Relaxed surfaces of Gd2LiNaSi4N8 (Pca21)

Miller indices refer to the conventional cell with roughly a = 10.1 Å, b = 5.0 Å, c = 14.3 Å. A slab's termination, or an adsorbate's site, needn't be the most stable one. Unless it was free, the lattice is the bulk crystal's, which may come from another functional.

A (101) slab (16 Gd, 8 Li, 64 N, 8 Na and 32 Si atoms), relaxed in r2SCAN with the first 61 atoms held:
128
Lattice="5.0497 0 0 0 17.5545 0 0 0 32.2592" pbc="T T F"
N 4.601 5.91 12.394
N 3.23 10.107 12.396
Li 5.033 10.968 12.719
Na 2.775 15.248 12.738
Li 5.033 2.264 12.821
Na 2.275 6.6 12.918
Si 0.054 13.831 13.648
N 0.449 15.518 13.56
Si 2.632 0.645 13.675
N 3.23 2.288 13.741
N 1.052 3.952 13.79
N 0.914 9.301 13.839
N 1.4 12.737 13.869
N 0.914 0.661 14.032
Si 4.995 5.276 13.96
Si 2.632 9.632 13.971
N 3.49 8.202 14.466
Si 2.427 3.497 14.706
Si 0.119 16.804 14.681
N 3.65 4.71 14.922
N 0.619 6.551 14.933
N 3.49 17.264 14.865
Si 0.119 8.227 14.961
N 3.998 13.56 14.955
N 3.008 10.876 15.146
Si 2.623 12.545 15.086
Gd 4.788 2.209 15.679
Gd 2.707 6.515 15.918
Gd 0.262 11.205 15.986
Gd 2.707 15.34 15.985
N 2.041 2.895 16.264
N 0.619 16.283 16.273
N 0.449 8.865 16.542
N 1.82 13.062 16.544
Na 2.275 0.649 16.886
Li 0.017 13.924 16.867
Li 0.017 5.219 16.969
Na 2.775 9.555 17.066
N 4.601 0.919 17.708
Si 2.418 3.6 17.823
Si 4.995 16.786 17.796
N 1.82 5.243 17.889
N 3.998 6.908 17.938
N 4.136 12.256 17.987
N 3.65 15.692 18.017
Si 0.054 8.231 18.108
Si 2.418 12.588 18.119
N 4.136 3.617 18.18
N 1.56 11.157 18.614
Si 4.931 2.205 18.829
Si 2.623 6.452 18.854
N 1.56 2.665 19.013
N 1.4 7.665 19.07
N 4.43 9.506 19.081
Si 4.931 11.182 19.109
N 1.052 16.515 19.103
Si 2.427 15.5 19.234
N 2.041 13.831 19.294
Gd 0.262 5.164 19.827
Gd 2.343 0.741 20.133
Gd 2.343 9.471 20.066
Na 2.786 2.307 7.964
Gd 0.322 5.184 8.088
N 0.483 2.935 8.217
N 1.735 6.825 8.172
Na 2.246 12.302 8.615
Li 0.079 7.931 8.863
Li 4.952 16.892 8.869
N 4.388 12.409 9.503
N 4.051 0.922 9.703
Si 0.071 2.318 9.733
Si 2.389 6.625 9.721
N 1.739 16.774 9.682
N 4.121 6.342 9.795
N 4.045 9.506 9.845
Si 4.947 10.889 9.849
Si 2.494 15.325 9.901
N 4.152 15.255 10.017
N 1.603 13.98 10.319
N 1.532 5.256 10.418
N 1.473 10.765 10.362
Si 4.925 13.766 10.446
Si 2.615 0.532 10.481
N 1.362 1.667 10.781
N 4.477 3.543 10.845
Si 2.587 9.518 10.802
Si 4.913 5.219 10.874
N 1.989 7.941 10.917
Gd 0.214 17.126 11.625
Gd 2.336 3.512 11.653
Gd 2.447 12.323 11.85
Gd 4.815 8.111 11.851
N 4.517 13.294 12.089
N 2.945 17.482 12.106
Gd 4.846 14.283 19.948
N 4.353 1.739 20.404
N 3.063 5.891 20.422
N 4.857 11.96 20.661
N 3.182 15.854 20.751
Li 4.965 8.169 20.937
Na 2.707 3.633 21.163
Na 2.314 12.617 21.268
N 0.361 3.892 21.77
Si 4.943 2.249 21.96
Si 2.709 6.537 22.005
N 0.811 9.623 22.045
N 3.245 8.189 22.108
Si 4.927 11.102 22.143
N 1.132 1.078 22.281
N 0.997 6.535 22.305
N 0.914 14.976 22.267
Li 4.978 16.851 22.32
Si 2.611 15.453 22.359
N 3.283 10.821 22.543
Si 2.338 9.428 22.908
Si 0.278 5.084 23.011
Si 5.027 13.817 23.001
N 3.379 14.005 23.048
Si 2.578 0.854 23.09
N 3.594 2.206 23.141
N 3.64 5.681 23.209
N 3.087 16.857 23.241
N 0.516 12.245 23.391
Gd 5.013 8.002 23.746
Gd 2.551 11.767 24.358
N 0.857 4.572 24.521
N 1.941 9.476 24.545
Gd 2.982 4.056 24.562

A (110) slab (24 Gd, 12 Li, 96 N, 12 Na and 48 Si atoms), relaxed in r2SCAN with the first 74 atoms held:
192
Lattice="11.3693 0 0 0 14.2969 0 0 0 29.0125" pbc="T T F"
N 6.887 0.012 11.834
N 11.301 8.447 11.979
Si 10.133 9.747 12.068
Gd 10.366 13.416 12.099
Li 4.5 0.785 12.231
Si 4.77 4.318 12.214
Si 4.356 11.467 12.274
Si 10.363 2.599 12.42
Gd 10.13 6.268 12.389
N 8.046 7.16 12.408
N 9.195 1.299 12.509
N 6.403 4.716 12.655
N 2.239 7.16 12.654
N 9.599 4.051 13
Gd 6.792 9.636 13.057
N 4.264 9.941 13.115
Gd 7.13 2.488 13.224
N 5.025 12.816 13.164
Si 6.697 13.289 13.241
N 7.686 11.864 13.291
Si 7.041 6.141 13.411
Si 0.908 8.022 13.36
N 3.015 1.299 13.508
N 0.33 2.268 13.504
N 3.65 4.051 13.533
Na 0.95 11.606 13.55
Si 1.326 0.874 13.567
Na 1.148 4.458 13.648
N 9.639 9.941 13.74
N 5.737 7.12 14
N 1.56 9.417 14.113
Gd 3.486 6.268 14.325
Si 9.025 11.467 14.323
N 10.138 12.816 14.317
N 11.234 7.12 14.377
Li 9.078 0.785 14.463
Si 3.652 2.599 14.491
Li 9.175 7.933 14.549
Si 3.232 9.747 14.521
N 7.019 14.268 14.635
Si 9.228 4.318 14.689
N 8.114 5.667 14.696
Gd 3.398 13.416 14.688
N 5.323 2.268 14.899
N 1.147 14.268 15.013
N 8.614 2.792 15.272
Si 5.558 8.022 15.446
Na 5.735 11.606 15.364
Na 5.934 4.458 15.463
N 3.869 8.447 15.505
N 6.553 9.417 15.509
N 3.233 11.199 15.48
Si 11.212 13.289 15.601
Si 5.976 0.874 15.653
N 10.567 4.716 15.721
N 1.859 5.667 15.848
Si 0.186 6.141 15.771
Gd 11.123 9.636 15.789
N 2.62 2.792 15.897
Gd 0.091 2.488 15.956
N 8.654 11.199 16.013
N 4.644 0.012 16.358
N 0.481 11.864 16.357
N 9.058 8.447 16.503
N 10.207 0.012 16.604
Si 7.89 9.747 16.592
Gd 8.123 13.416 16.624
Si 2.527 4.318 16.739
Li 2.384 7.933 16.781
Si 2.113 11.467 16.798
Si 8.12 2.599 16.944
Gd 7.887 6.268 16.913
N 6.952 1.299 17.033
N 11.366 7.16 17.179
Li 6.675 0.746 7.774
N 0.064 1.392 7.817
Si 7.335 3.735 7.918
N 10.21 7.269 7.883
Gd 0.755 6.326 8.026
N 4.015 6.74 8.09
N 8.709 4.641 8.211
Si 1.116 2.502 8.347
Na 3.724 4.285 8.253
Na 2.209 10.992 8.29
N 0.617 4.109 8.546
N 7.194 13.271 8.469
Gd 9.395 9.345 8.609
Li 0.193 13.984 8.672
Si 9.282 6.158 8.829
N 6.718 9.873 8.821
Gd 9.698 2.336 8.86
N 9.734 11.831 8.922
N 5.305 1.282 9.028
N 6.019 4.068 9
Si 8.748 13.172 8.961
N 2.616 2.323 9.052
Si 3.281 7.834 9.052
N 0.265 9.842 9.279
Si 3.709 1.146 9.396
Gd 5.687 6.265 9.548
N 7.967 7.02 9.52
N 3.773 9.37 9.548
N 1.05 12.628 9.741
Si 11.195 11.416 9.819
N 1.934 7.257 9.915
N 9.297 0.101 10.025
Si 5.924 2.624 9.983
N 10.469 5.77 10.1
Li 0.035 7.94 10.125
Si 5.398 9.715 10.057
Gd 5.665 13.344 10.072
Si 0.146 4.415 10.232
N 3.38 14.192 10.415
N 7.555 2.32 10.471
N 10.923 2.89 10.789
Na 8.116 4.54 10.874
Si 7.78 7.966 10.909
N 6.086 8.403 10.949
Na 7.963 11.429 10.856
N 8.82 9.336 10.97
N 5.501 11.156 10.969
Si 2.049 13.209 11.021
Si 8.2 0.895 11.132
Gd 1.879 9.705 11.193
N 4.823 2.79 11.341
N 1.409 4.794 11.316
N 4.114 5.694 11.286
Si 2.436 6.171 11.25
N 10.852 11.221 11.544
Gd 2.259 2.621 11.554
N 2.737 11.858 11.86
N 1.11 14.226 12.119
Li 4.624 7.854 12.243
Li 2.259 0.706 16.769
N 5.773 7.077 16.894
N 4.147 4.71 17.153
N 7.401 4.072 17.469
Gd 4.625 9.769 17.459
N 2.06 9.939 17.672
N 5.475 11.943 17.697
N 2.77 12.843 17.727
Gd 5.005 2.557 17.82
Si 4.448 13.32 17.762
Si 10.052 8.043 17.881
N 9.433 2.187 18.043
N 1.383 4.008 18.044
Si 4.834 6.061 17.991
Si 10.473 0.818 18.104
N 0.798 1.255 18.064
Na 10.136 11.688 18.138
Na 10.29 4.281 18.156
N 7.33 10.038 18.224
N 10.698 9.468 18.542
N 3.504 7.044 18.598
Si 6.737 11.563 18.781
Li 6.849 0.792 18.888
Gd 1.219 6.195 18.94
N 7.784 12.919 18.912
Si 1.486 2.567 18.955
N 8.956 7.249 18.988
Si 0.96 9.772 19.03
N 4.949 0.109 19.098
Si 7.059 4.267 19.194
N 5.834 5.479 19.271
N 3.11 2.222 19.465
Gd 1.197 13.413 19.463
N 10.287 14.168 19.492
Si 3.175 8.294 19.616
N 6.619 2.693 19.734
Si 3.603 0.685 19.961
N 1.578 8.431 19.984
N 4.267 9.472 19.961
N 0.864 11.217 20.013
N 8.519 4.682 20.091
Si 9.505 6.024 20.052
N 0.165 2.725 20.192
Gd 8.555 9.485 20.152
Si 8.971 13.306 20.183
Li 6.691 6.836 20.34
Gd 8.858 2.196 20.404
N 11.06 6.122 20.543
N 6.268 11.258 20.466
Na 4.675 3.844 20.723
Si 5.768 9.65 20.665
Na 3.159 11.434 20.762
N 9.544 11.789 20.802
N 2.868 13.888 20.922
Gd 6.129 13.475 20.987
N 8.043 0.12 21.129
Si 10.918 10.884 21.095
Li 0.208 7.894 21.238
N 6.82 8.541 21.195

A (101) slab (16 Gd, 8 Li, 64 N, 8 Na and 32 Si atoms), relaxed in r2SCAN with the first 66 atoms held:
128
Lattice="5.0497 0 0 0 17.5545 0 0 0 32.2508" pbc="T T F"
Gd 0.262 11.205 11.839
N 2.041 2.895 12.117
N 0.619 16.283 12.126
N 0.449 8.865 12.395
N 1.82 13.062 12.397
Na 2.275 0.649 12.738
Li 0.017 13.924 12.72
Li 0.017 5.219 12.822
Na 2.775 9.555 12.919
N 4.601 0.919 13.561
Si 4.995 16.786 13.649
Si 2.418 3.6 13.676
N 1.82 5.243 13.742
N 3.998 6.908 13.79
N 4.136 12.256 13.839
N 3.65 15.692 13.87
N 4.136 3.617 14.033
Si 0.054 8.231 13.961
Si 2.418 12.588 13.971
N 1.56 11.157 14.466
Si 4.931 2.205 14.681
Si 2.623 6.452 14.707
N 1.56 2.665 14.866
N 1.4 7.665 14.923
N 4.43 9.506 14.934
Si 4.931 11.182 14.962
N 1.052 16.515 14.956
N 2.041 13.831 15.147
Si 2.427 15.5 15.087
Gd 0.262 5.164 15.68
Gd 2.343 9.471 15.919
Gd 2.343 0.741 15.986
Gd 4.788 14.16 15.987
N 4.43 1.684 16.274
N 3.008 5.85 16.265
N 4.601 11.821 16.543
N 3.23 16.018 16.545
Na 2.775 3.605 16.886
Li 5.033 16.879 16.868
Li 5.033 8.175 16.97
Na 2.275 12.51 17.067
N 0.449 3.875 17.709
Si 0.054 2.187 17.797
Si 2.632 6.555 17.824
N 3.23 8.199 17.89
N 1.052 9.863 17.938
N 1.4 1.093 18.018
N 0.914 15.211 17.987
Si 4.995 11.187 18.109
Si 2.632 15.543 18.119
N 0.914 6.572 18.181
N 3.49 14.113 18.614
Si 0.119 5.16 18.829
Si 2.427 9.408 18.855
N 3.49 5.62 19.014
N 3.998 1.916 19.104
N 3.65 10.621 19.071
N 0.619 12.462 19.082
Si 0.119 14.137 19.11
Si 2.623 0.901 19.235
N 3.008 16.787 19.295
Gd 4.788 8.119 19.828
Gd 2.707 3.697 20.134
Gd 2.707 12.426 20.067
Gd 0.262 17.115 20.135
N 0.619 4.639 20.422
Gd 2.467 12.075 7.699
Na 2.296 5.154 7.995
N 4.291 13.095 8.108
N 4.577 5.931 8.229
Gd 4.584 8.114 8.168
N 3.153 10.018 8.19
Na 2.983 15.307 8.532
Li 0.143 2.205 8.915
Li 4.866 11.042 8.938
Si 0.1 13.689 9.507
N 0.755 15.284 9.529
N 3.332 2.156 9.713
N 1.014 3.878 9.668
Si 4.984 5.254 9.746
N 1.404 12.504 9.707
N 0.89 9.28 9.754
Si 2.602 9.611 9.8
Si 2.611 0.672 9.899
N 0.955 0.612 10.015
N 3.506 8.193 10.3
N 3.532 16.902 10.301
Si 0.22 16.629 10.441
Si 2.428 3.459 10.488
N 3.67 4.625 10.764
N 0.553 6.505 10.846
Si 0.124 8.183 10.891
Si 2.649 12.483 10.931
N 4.046 13.487 10.875
N 3.075 10.821 10.993
Gd 4.829 2.448 11.655
Gd 2.703 6.447 11.673
Gd 2.668 15.242 11.799
N 2.03 8.825 20.444
N 0.127 14.804 20.724
N 1.933 1.197 20.815
Li 0.143 11.052 21.11
Na 2.871 15.532 21.176
Si 0.108 4.986 22.015
Si 2.54 9.453 21.972
N 4.787 6.714 22.073
N 2.046 11.104 22.06
N 4.264 9.436 22.23
Si 0.293 13.966 22.208
N 4.224 0.199 22.31
N 3.768 3.967 22.277
N 2.037 13.769 22.299
Si 2.53 0.719 22.386
N 4.502 12.462 22.42
Li 0.073 2.221 22.725
Si 0.199 8.151 22.676
Si 2.855 12.362 22.938
Na 2.604 6.455 22.967
N 1.763 16.778 22.975
Si 0.117 16.633 23.07
Si 2.416 3.52 23.151
N 1.219 4.629 23.243
N 1.641 8.721 23.304
N 2.154 1.935 23.494
N 4.75 15.052 23.557
Gd 0.657 10.946 23.917
Gd 2.41 14.767 24.251
N 2.376 12.371 24.569

A (010) slab (24 Gd, 12 Li, 96 N, 12 Na and 48 Si atoms), relaxed in r2SCAN with the first 76 atoms held:
192
Lattice="10.1863 0 0 0 14.2969 0 0 0 30.8771" pbc="T T F"
N 9.364 5.667 12.307
N 5.916 12.816 12.307
N 10.068 2.792 12.602
N 5.212 9.941 12.602
N 6.924 7.12 12.74
N 8.355 14.268 12.74
N 1.9 0.012 13.088
N 3.193 7.16 13.088
N 4.848 4.051 13.248
N 0.245 11.199 13.248
N 4.267 1.299 13.508
N 0.826 8.447 13.508
N 6.953 2.268 13.729
N 8.326 9.417 13.729
Na 7.75 4.458 13.963
Gd 5.052 6.268 14.031
Na 7.529 11.606 13.963
Gd 0.041 13.416 14.031
Si 7.873 0.874 14.114
Si 5.274 2.599 14.106
Si 7.406 8.022 14.114
Si 10.005 9.747 14.106
Si 2.78 0.874 14.311
Si 0.181 2.599 14.319
Si 2.313 8.022 14.311
Si 4.912 9.747 14.319
Gd 10.145 6.268 14.395
Gd 5.134 13.416 14.395
Na 2.657 4.458 14.462
Na 2.436 11.606 14.462
N 1.86 2.268 14.696
N 3.233 9.417 14.696
N 9.361 1.299 14.918
N 5.919 8.447 14.918
N 9.941 4.051 15.178
N 5.339 11.199 15.178
N 6.993 0.012 15.338
N 8.286 7.16 15.338
N 1.831 7.12 15.686
N 3.262 14.268 15.686
N 4.975 2.792 15.824
N 0.119 9.941 15.824
N 4.271 5.667 16.118
N 0.823 12.816 16.118
N 6.924 4.716 16.289
N 8.356 11.864 16.289
Gd 7.828 2.488 16.475
Gd 7.451 9.636 16.475
Si 5.265 4.318 16.619
Si 10.014 11.467 16.619
Li 10.124 0.785 16.721
Si 7.831 6.141 16.683
Li 5.156 7.933 16.721
Si 7.448 13.289 16.683
Li 5.031 0.785 16.754
Si 2.738 6.141 16.792
Li 0.063 7.933 16.754
Si 2.355 13.289 16.792
Si 0.172 4.318 16.856
Si 4.921 11.467 16.856
Gd 2.735 2.488 17
Gd 2.358 9.636 17
N 1.83 4.716 17.186
N 3.263 11.864 17.186
N 9.364 5.667 17.357
N 5.916 12.816 17.357
N 10.068 2.792 17.651
N 5.212 9.941 17.651
N 6.924 7.12 17.789
N 8.355 14.268 17.789
N 1.9 0.012 18.137
N 3.193 7.16 18.137
N 4.848 4.051 18.297
N 0.245 11.199 18.297
N 4.267 1.299 18.557
N 0.826 8.447 18.557
Na 6.988 3.877 6.969
Na 8.291 11.026 6.969
N 7.7 6.645 8.046
N 7.58 13.793 8.046
N 4.943 4.126 8.146
N 0.15 11.274 8.146
N 4.489 1.184 8.498
N 0.604 8.332 8.498
N 7.049 2.431 8.849
N 8.23 9.579 8.849
Si 7.739 0.9 9.003
Si 5.331 2.688 8.955
Si 7.541 8.049 9.003
Si 9.949 9.836 8.955
Gd 5.782 5.826 9.122
Gd 9.702 6.252 9.052
Gd 9.498 12.975 9.122
Gd 5.578 13.401 9.052
Na 2.852 4.358 9.203
Na 2.241 11.507 9.203
Si 3.21 1.052 9.526
Si 1.883 8.201 9.526
N 9.41 1.203 9.605
N 5.87 8.351 9.605
Si 0.31 2.444 9.74
Si 4.783 9.592 9.74
N 1.95 2.137 9.758
N 3.144 9.286 9.758
N 10.056 4.019 10.101
N 5.224 11.167 10.101
N 6.928 0.267 10.499
N 8.351 7.416 10.499
N 1.716 6.944 10.584
N 3.377 14.092 10.584
N 4.901 2.828 10.741
N 0.192 9.976 10.741
N 4.276 5.714 11.071
N 0.817 12.862 11.071
N 6.874 4.814 11.166
N 8.405 11.962 11.166
Gd 7.714 2.545 11.282
Gd 7.566 9.693 11.282
Li 10.095 0.531 11.591
Li 5.109 0.696 11.629
Si 5.216 4.341 11.57
Li 5.185 7.68 11.591
Li 10.17 7.845 11.629
Si 10.063 11.489 11.57
Si 2.734 6.129 11.733
Si 7.856 6.201 11.653
Si 2.359 13.278 11.733
Si 7.424 13.349 11.653
Si 0.193 4.347 11.826
Si 4.9 11.495 11.826
Gd 2.762 2.58 12.097
Gd 2.331 9.728 12.097
N 1.834 4.731 12.232
N 3.26 11.88 12.232
N 6.902 2.182 18.814
N 8.377 9.33 18.814
Na 7.766 4.389 18.961
Na 7.513 11.537 18.961
Si 7.867 0.829 19.189
Si 5.253 2.588 19.173
Gd 5.002 6.37 19.151
Si 7.412 7.977 19.189
Si 10.026 9.737 19.173
Gd 0.091 13.519 19.151
Si 2.76 0.857 19.317
Si 0.197 2.607 19.349
Si 2.333 8.005 19.317
Si 4.896 9.756 19.349
Gd 0.018 6.309 19.532
Gd 5.075 13.457 19.532
N 1.864 2.268 19.679
Na 2.699 4.43 19.654
N 3.229 9.416 19.679
Na 2.395 11.578 19.654
N 9.366 1.308 19.909
N 5.913 8.456 19.909
N 9.923 4.019 20.312
N 5.357 11.168 20.312
N 8.099 6.922 20.441
N 7.181 14.071 20.441
N 2.039 6.928 20.572
N 3.054 14.077 20.572
N 4.876 2.831 20.893
N 0.217 9.98 20.893
Si 5.412 4.323 21.41
N 4.492 5.692 21.374
Si 9.867 11.472 21.41
N 0.601 12.841 21.374
N 7.069 4.482 21.639
Si 8.199 5.729 21.616
N 8.211 11.63 21.639
Si 7.08 12.878 21.616
Gd 8.433 2.399 21.657
Gd 6.847 9.547 21.657
Si 2.865 6.149 21.924
Si 2.228 13.297 21.924
Gd 2.61 2.145 21.983
Si 0.404 4.225 22.022
Gd 2.484 9.294 21.983
Si 4.689 11.373 22.022
N 2.053 4.621 22.178
N 3.04 11.77 22.178
N 9.603 5.612 22.478
N 5.677 12.76 22.478
N 0.159 2.627 22.661
N 4.934 9.776 22.661
N 2.332 0.196 23.134
N 2.762 7.344 23.134
Li 1.001 6.38 23.484
Li 4.093 13.528 23.484
Li 0.653 0.951 23.605
Li 4.44 8.099 23.605

A (001) slab (8 Gd, 4 Li, 32 N, 4 Na and 16 Si atoms, net moment 0.4 μB), relaxed in r2SCAN with the first 24 atoms held:
64
Lattice="5.0497 0 0 0 10.1863 0 0 0 28.7254" pbc="T T F"
Gd 0.262 2.735 11.659
Gd 4.788 7.828 11.659
Si 2.632 0.181 11.77
Si 2.418 5.274 11.77
N 4.136 4.975 11.964
N 0.914 10.068 11.964
N 1.56 4.848 13.222
N 3.49 9.941 13.222
Si 0.119 0.172 13.49
Si 4.931 5.265 13.49
Na 2.775 2.657 13.629
Na 2.275 7.75 13.629
N 0.449 1.83 13.887
N 4.601 6.924 13.887
N 4.43 4.271 14.838
N 0.619 9.364 14.838
Si 0.054 2.738 15.312
Si 4.995 7.831 15.312
Gd 2.343 5.052 15.439
Gd 2.707 10.145 15.439
N 3.998 1.831 16.291
N 1.4 3.193 16.331
N 1.052 6.924 16.291
N 3.65 8.286 16.331
N 4.554 0.591 7.901
N 0.514 5.681 7.871
Gd 2.646 5.061 8.173
Gd 2.41 10.137 8.159
Si 5.025 7.124 8.442
Si 0.05 2.019 8.483
N 1.711 2.068 8.764
N 3.384 7.116 8.844
N 4.206 3.217 9.25
N 0.87 8.306 9.24
Li 0.116 4.863 9.858
Li 4.935 9.933 9.851
Si 2.701 2.798 9.991
Si 2.356 7.887 10.009
N 1.923 4.301 10.366
N 3.135 9.389 10.375
N 2.927 1.867 11.386
N 2.103 6.958 11.401
Li 5.018 5.085 17.149
Li 0.032 10.177 17.148
Si 2.619 2.304 17.227
Si 2.431 7.397 17.227
N 1.884 0.757 17.559
N 3.166 5.85 17.56
N 2.969 3.198 18.641
N 2.08 8.292 18.641
Si 2.593 4.885 18.923
Si 2.456 9.979 18.922
Gd 0.274 2.176 18.979
Gd 4.775 7.27 18.981
N 4.168 0.054 19.12
N 0.881 5.146 19.121
N 1.569 0.419 20.277
N 3.48 5.511 20.277
Si 4.893 4.62 20.376
Si 0.157 9.713 20.375
N 0.126 3.143 21.012
N 4.924 8.237 21.011
Na 2.58 2.498 21.278
Na 2.469 7.593 21.279

A (012) slab (24 Gd, 12 Li, 96 N, 12 Na and 48 Si atoms), relaxed in r2SCAN with the first 68 atoms held:
192
Lattice="10.1863 0 0 0 17.5042 0 0 0 28.0005" pbc="T T F"
Li 5.031 3.545 11.814
Li 0.063 12.297 11.814
Na 2.657 7.867 12.062
Na 2.436 16.619 12.062
N 8.355 2.283 12.19
N 4.975 5.721 12.213
N 6.924 11.035 12.19
N 0.119 14.474 12.213
N 9.941 7.122 12.411
N 5.339 15.874 12.411
N 1.9 2.115 12.498
N 3.193 10.867 12.498
Gd 7.828 5.097 12.569
Gd 7.451 13.849 12.569
Gd 0.041 0.842 12.753
Gd 5.052 9.595 12.753
Gd 2.735 4.794 12.997
Gd 2.358 13.546 12.997
Gd 5.134 0.632 13.051
Gd 10.145 9.384 13.051
N 4.267 2.924 13.583
N 0.826 11.676 13.583
N 10.068 4.667 13.705
Si 5.265 6.509 13.743
N 6.924 7.024 13.702
N 5.212 13.419 13.705
Si 10.014 15.261 13.743
N 8.356 15.776 13.702
Si 7.873 2.227 13.834
Si 7.406 10.979 13.834
Si 0.172 6.372 13.936
Si 4.921 15.124 13.936
Si 2.78 2.114 13.994
Si 2.313 10.866 13.994
N 4.271 7.9 14.112
N 0.823 16.652 14.112
N 6.993 0.817 14.336
N 6.953 3.589 14.324
N 8.286 9.569 14.336
N 8.326 12.341 14.324
N 1.83 6.506 14.435
N 3.263 15.258 14.435
N 3.262 0.583 14.597
N 1.831 9.336 14.597
N 9.361 2.111 14.735
N 5.919 10.863 14.735
Si 5.274 3.641 14.822
Si 7.831 7.961 14.846
Si 10.005 12.393 14.822
Si 7.448 16.713 14.846
Si 2.738 7.898 14.935
Si 2.355 16.65 14.935
Si 0.181 3.518 14.997
N 4.848 5.322 14.959
Si 4.912 12.27 14.997
N 0.245 14.074 14.959
N 1.86 3.03 15.114
N 9.364 7.185 15.123
N 3.233 11.783 15.114
N 5.916 15.937 15.123
Na 7.75 5.242 15.778
Na 7.529 13.994 15.778
Li 5.031 0.631 15.939
Li 10.124 0.651 15.911
Li 0.063 9.383 15.939
Li 5.156 9.403 15.911
Na 2.657 4.954 16.186
Na 2.436 13.706 16.186
Na 2.595 10.878 7.989
N 7.772 4.537 8.116
N 7.808 13.625 8.068
Li 5.433 6.966 8.226
N 4.536 8.762 8.2
Li 9.513 15.459 8.239
N 0.089 17.365 8.201
N 5.484 1.378 8.411
Gd 8.292 8.591 8.424
N 9.927 10.156 8.391
N 3.227 13.354 8.364
Gd 7.085 17.289 8.411
N 1.708 5.143 8.497
Gd 9.972 3.777 8.573
Gd 5.23 12.628 8.591
Gd 5.578 3.578 8.663
Gd 9.764 12.476 8.666
Gd 2.038 16.575 8.927
Gd 2.716 7.679 8.987
N 4.267 5.857 9.424
N 0.804 14.597 9.427
Si 9.94 0.717 9.636
N 10.101 7.727 9.641
Si 5.19 9.493 9.606
N 6.918 9.986 9.592
N 8.276 1.258 9.675
Si 7.728 5.129 9.697
Si 7.582 13.934 9.711
N 5.285 16.483 9.668
Si 2.8 4.98 9.849
Si 2.336 13.692 9.777
Si 4.836 0.658 9.852
Si 0.268 9.444 9.881
N 0.691 2.168 10.056
N 6.91 6.585 10.093
N 4.353 10.97 10.079
N 3.175 0.691 10.311
N 8.354 15.332 10.299
N 1.915 9.477 10.35
N 3.293 3.515 10.527
N 9.327 5.085 10.48
N 8.402 12.557 10.529
N 5.961 13.844 10.454
N 6.847 3.851 10.588
N 1.752 12.29 10.604
Si 5.272 6.576 10.698
Si 10.023 15.331 10.729
Si 2.306 2.115 10.753
Si 7.347 2.186 10.811
Si 0.17 6.473 10.818
Si 2.761 10.92 10.814
Si 7.869 10.917 10.758
Si 4.908 15.232 10.806
N 4.863 8.264 10.905
N 3.242 14.683 10.947
N 0.289 17.02 10.897
N 1.855 5.964 10.97
N 5.853 1.38 11.134
N 9.334 10.039 11.105
Na 7.731 8.169 11.541
Li 10.104 3.494 11.578
Li 5.162 12.287 11.569
Na 7.457 16.939 11.565
N 6.899 8.223 16.348
N 5.03 2.853 16.403
N 0.055 11.563 16.408
N 8.359 16.991 16.366
Gd 7.797 2.065 16.595
N 9.89 4.195 16.566
Gd 7.473 10.864 16.586
N 5.387 12.929 16.57
N 1.84 16.852 16.628
Gd 5.083 6.715 16.701
N 3.237 8.05 16.666
Gd 0.035 15.474 16.719
Gd 2.318 10.638 17.025
Gd 2.773 1.842 17.124
Gd 10.163 6.461 17.207
Gd 5.115 15.222 17.178
N 4.298 17.41 17.729
N 0.801 8.663 17.751
N 5.335 10.547 17.929
N 9.958 1.808 17.963
Si 5.267 3.521 18.014
Si 7.338 8.018 18.022
Si 10.003 12.314 18.001
Si 7.933 16.758 18.049
Si 0.194 3.487 18.095
N 6.945 3.839 18.148
Si 4.876 12.232 18.095
N 8.313 12.57 18.122
Si 2.734 16.708 18.143
N 8.043 6.47 18.19
Si 2.359 8.004 18.197
N 7.221 15.21 18.204
N 1.901 3.653 18.306
N 3.172 12.324 18.348
N 0.688 13.775 18.276
N 4.408 5.028 18.371
N 3.119 15.106 18.437
N 6.957 0.589 18.51
N 8.311 9.347 18.48
Si 5.33 0.885 18.603
Si 8.115 4.879 18.641
Si 9.928 9.658 18.571
Si 7.156 13.624 18.647
Si 2.76 4.987 18.718
N 1.978 6.431 18.67
Si 4.76 9.21 18.725
Si 0.346 0.449 18.752
N 5.82 7.935 18.879
Si 2.318 13.706 18.907
N 9.453 16.689 18.895
N 4.687 2.32 19.057
N 0.364 11.085 19.094
N 1.93 0.301 19.152
N 3.172 9.129 19.189
N 9.497 4.305 19.303
N 5.794 12.998 19.317
Li 5.335 6.242 19.644
Li 0.061 15.09 19.693
Na 8.08 2.24 19.841
Na 7.237 11.022 19.818
Na 2.349 11.06 20.296
